Relaxed surfaces of FeCo2Mn2 (I4/mmm)

Miller indices refer to the conventional cell with roughly a = 2.9 Å, c = 14.6 Å. A slab's termination, or an adsorbate's site, needn't be the most stable one. Unless it was free, the lattice is the bulk crystal's, which may come from another functional.

A (001) slab (4 Co, 2 Fe and 4 Mn atoms), relaxed in r2SCAN:
10
Lattice="2.9129 0 0 0 2.9129 0 0 0 26.9792" pbc="T T F"
Mn 1.456 1.456 7.104
Co 0 0 8.554
Fe 1.456 1.456 9.918
Co 0 0 11.284
Mn 1.456 1.456 12.725
Mn 0 0 14.255
Co 1.456 1.456 15.695
Fe 0 0 17.061
Co 1.456 1.456 18.426
Mn 0 0 19.875
